Relaxed structures: Fm-3m Ni(100) on I4/mcm Fe2B(001)

4 cells of Ni(100) on 1 of Fe2B(001), with [01-1] along [010]; the film is strained by +3.6% and +3.6% in the plane and −3.9% along its normal. The learned potential PET-MAD placed the film on the substrate, for up to three pairs of terminations. DFT then relaxed up to 6 Å on each side of the interface, with the rest of the substrate held and the rest of the film rigid, and the same atoms of each slab alone.

The interface (B12Fe24Ni28), relaxed in r2SCAN+rVV10:
64
Lattice="5.0809 0 0 0 5.0809 0 0 0 35.84" pbc="T T F"
Fe 1.692 0.849 6.528
Fe 4.232 1.692 6.528
Fe 0.849 3.389 6.528
Fe 3.389 4.232 6.528
B 0 0 7.584
B 2.541 2.541 7.584
Fe 3.389 0.849 8.641
Fe 0.849 1.692 8.641
Fe 4.232 3.389 8.641
Fe 1.692 4.232 8.641
B 0 0 9.697
B 2.541 2.541 9.697
Fe 1.692 0.849 10.754
Fe 4.232 1.692 10.754
Fe 0.849 3.389 10.754
Fe 3.389 4.232 10.754
B 0 0 11.81
B 2.541 2.541 11.81
Fe 3.389 0.849 12.867
Fe 0.849 1.692 12.867
Fe 4.232 3.389 12.867
Fe 1.692 4.232 12.867
B 0 0 13.931
B 2.541 2.54 13.928
Fe 1.694 0.848 14.982
Fe 4.233 1.693 14.982
Fe 0.85 3.387 14.982
Fe 3.388 4.232 14.982
B 2.541 2.54 16.027
B 0.001 5.08 16.018
Fe 3.374 0.828 17.089
Fe 0.83 1.708 17.089
Fe 4.254 3.371 17.089
Fe 1.71 4.251 17.089
B 2.542 2.539 18.288
B 0.002 5.08 18.299
Ni 1.649 0.894 19.137
Ni 4.188 1.646 19.137
Ni 0.897 3.432 19.137
Ni 3.436 4.184 19.137
Ni 2.543 2.539 20.86
Ni 0.002 5.079 20.858
Ni 0.003 2.538 21.081
Ni 2.543 5.079 21.081
Ni 1.265 1.276 22.623
Ni 3.806 1.261 22.623
Ni 1.281 3.817 22.623
Ni 3.821 3.801 22.623
Ni 0.003 2.539 24.28
Ni 2.543 2.539 24.28
Ni 0.003 5.079 24.28
Ni 2.543 5.079 24.28
Ni 1.273 1.268 25.947
Ni 3.813 1.268 25.947
Ni 1.273 3.809 25.947
Ni 3.813 3.809 25.947
Ni 0.003 2.539 27.613
Ni 2.543 2.539 27.613
Ni 0.003 5.079 27.613
Ni 2.543 5.079 27.613
Ni 1.273 1.268 29.28
Ni 3.813 1.268 29.28
Ni 1.273 3.809 29.28
Ni 3.813 3.809 29.28

The strained slab of Fm-3m Ni(100) alone (Ni28), relaxed in r2SCAN+rVV10:
28
Lattice="5.0809 0 0 0 5.0809 0 0 0 23.04" pbc="T T F"
Ni 1.273 1.268 6.587
Ni 3.813 1.268 6.587
Ni 1.273 3.809 6.587
Ni 3.813 3.809 6.587
Ni 0.002 2.539 8.172
Ni 2.543 2.539 8.172
Ni 0.002 5.079 8.172
Ni 2.543 5.079 8.172
Ni 1.273 1.268 9.857
Ni 3.813 1.268 9.857
Ni 1.273 3.809 9.857
Ni 3.813 3.809 9.857
Ni 0.002 2.539 11.52
Ni 2.543 2.539 11.52
Ni 0.002 5.079 11.52
Ni 2.543 5.079 11.52
Ni 1.273 1.268 13.186
Ni 3.813 1.268 13.186
Ni 1.273 3.809 13.186
Ni 3.813 3.809 13.186
Ni 0.002 2.539 14.853
Ni 2.543 2.539 14.853
Ni 0.002 5.079 14.853
Ni 2.543 5.079 14.853
Ni 1.273 1.268 16.519
Ni 3.813 1.268 16.519
Ni 1.273 3.809 16.519
Ni 3.813 3.809 16.519

The interface (B12Fe24Ni28), relaxed in r2SCAN+rVV10:
64
Lattice="5.0809 0 0 0 5.0809 0 0 0 38.4" pbc="T T F"
B 0 0 7.448
B 2.541 2.541 7.448
Fe 3.389 0.849 8.505
Fe 0.849 1.692 8.505
Fe 4.232 3.389 8.505
Fe 1.692 4.232 8.505
B 0 0 9.561
B 2.541 2.541 9.561
Fe 1.692 0.849 10.618
Fe 4.232 1.692 10.618
Fe 0.849 3.389 10.618
Fe 3.389 4.232 10.618
B 0 0 11.674
B 2.541 2.541 11.674
Fe 3.389 0.849 12.731
Fe 0.849 1.692 12.731
Fe 4.232 3.389 12.731
Fe 1.692 4.232 12.731
B 0 0 13.787
B 2.541 2.541 13.787
Fe 1.689 0.85 14.848
Fe 4.23 1.689 14.848
Fe 0.851 3.391 14.848
Fe 3.391 4.23 14.848
B 2.54 2.54 15.927
B 0 5.08 15.928
Fe 3.376 0.834 16.962
Fe 0.835 1.703 16.962
Fe 4.245 3.375 16.962
Fe 1.704 4.244 16.962
B 2.54 2.539 17.926
B 5.08 5.079 17.926
Fe 1.561 0.976 19.117
Fe 4.101 1.56 19.117
Fe 0.978 3.517 19.117
Fe 3.518 4.1 19.117
Ni 2.539 2.537 20.878
Ni 5.079 5.077 20.878
Ni 5.079 2.537 21.002
Ni 2.538 5.077 21.002
Ni 1.263 1.271 22.608
Ni 3.803 1.261 22.608
Ni 1.273 3.812 22.608
Ni 3.813 3.801 22.608
Ni 2.538 2.536 24.26
Ni 5.079 2.536 24.267
Ni 2.538 5.077 24.267
Ni 5.079 5.077 24.26
Ni 1.268 1.266 25.925
Ni 3.808 1.266 25.925
Ni 1.268 3.806 25.925
Ni 3.808 3.806 25.925
Ni 2.538 2.536 27.591
Ni 5.079 2.536 27.591
Ni 2.538 5.077 27.591
Ni 5.079 5.077 27.591
Ni 1.268 1.266 29.258
Ni 3.808 1.266 29.258
Ni 1.268 3.806 29.258
Ni 3.808 3.806 29.258
Ni 2.538 2.536 30.924
Ni 5.079 2.536 30.924
Ni 2.538 5.077 30.924
Ni 5.079 5.077 30.924

The interface (B12Fe24Ni28), relaxed in r2SCAN+rVV10:
64
Lattice="5.0809 0 0 0 5.0809 0 0 0 38.4" pbc="T T F"
B 0 0 7.317
Fe 3.389 0.849 8.373
Fe 0.849 1.692 8.373
Fe 4.232 3.389 8.373
Fe 1.692 4.232 8.373
B 0 0 9.43
B 2.541 2.541 9.43
Fe 1.692 0.849 10.486
Fe 4.232 1.692 10.486
Fe 0.849 3.389 10.486
Fe 3.389 4.232 10.486
B 0 0 11.542
B 2.541 2.541 11.542
Fe 3.389 0.849 12.599
Fe 0.849 1.692 12.599
Fe 4.232 3.389 12.599
Fe 1.692 4.232 12.599
B 0 0 13.655
B 2.541 2.541 13.655
Fe 1.68 0.832 14.712
Fe 4.25 1.68 14.712
Fe 0.832 3.401 14.712
Fe 3.401 4.249 14.712
B 2.541 2.541 15.664
B 0.001 0 15.847
Fe 3.352 0.891 16.832
Fe 0.891 1.73 16.832
Fe 4.191 3.351 16.832
Fe 1.73 4.191 16.833
B 0.001 0 17.763
B 2.542 2.541 18.065
Fe 1.649 0.776 18.96
Fe 4.307 1.649 18.959
Fe 0.777 3.434 18.961
Fe 3.434 4.307 18.959
B 2.544 2.542 20.003
Ni 3.625 1.068 21.055
Ni 1.071 1.465 21.056
Ni 4.023 3.622 21.053
Ni 1.469 4.02 21.054
Ni 0.006 0.003 22.751
Ni 2.547 0.003 22.834
Ni 0.006 2.545 22.834
Ni 2.547 2.544 22.759
Ni 1.286 1.266 24.441
Ni 3.825 1.283 24.441
Ni 1.269 3.805 24.441
Ni 3.808 3.822 24.441
Ni 0.007 0.004 26.099
Ni 2.547 0.004 26.099
Ni 0.007 2.544 26.099
Ni 2.547 2.544 26.099
Ni 1.277 1.274 27.766
Ni 3.817 1.274 27.766
Ni 1.277 3.815 27.766
Ni 3.817 3.815 27.766
Ni 0.007 0.004 29.432
Ni 2.547 0.004 29.432
Ni 0.007 2.544 29.432
Ni 2.547 2.544 29.432
Ni 1.277 1.274 31.098
Ni 3.817 1.274 31.098
Ni 1.277 3.815 31.098
Ni 3.817 3.815 31.098
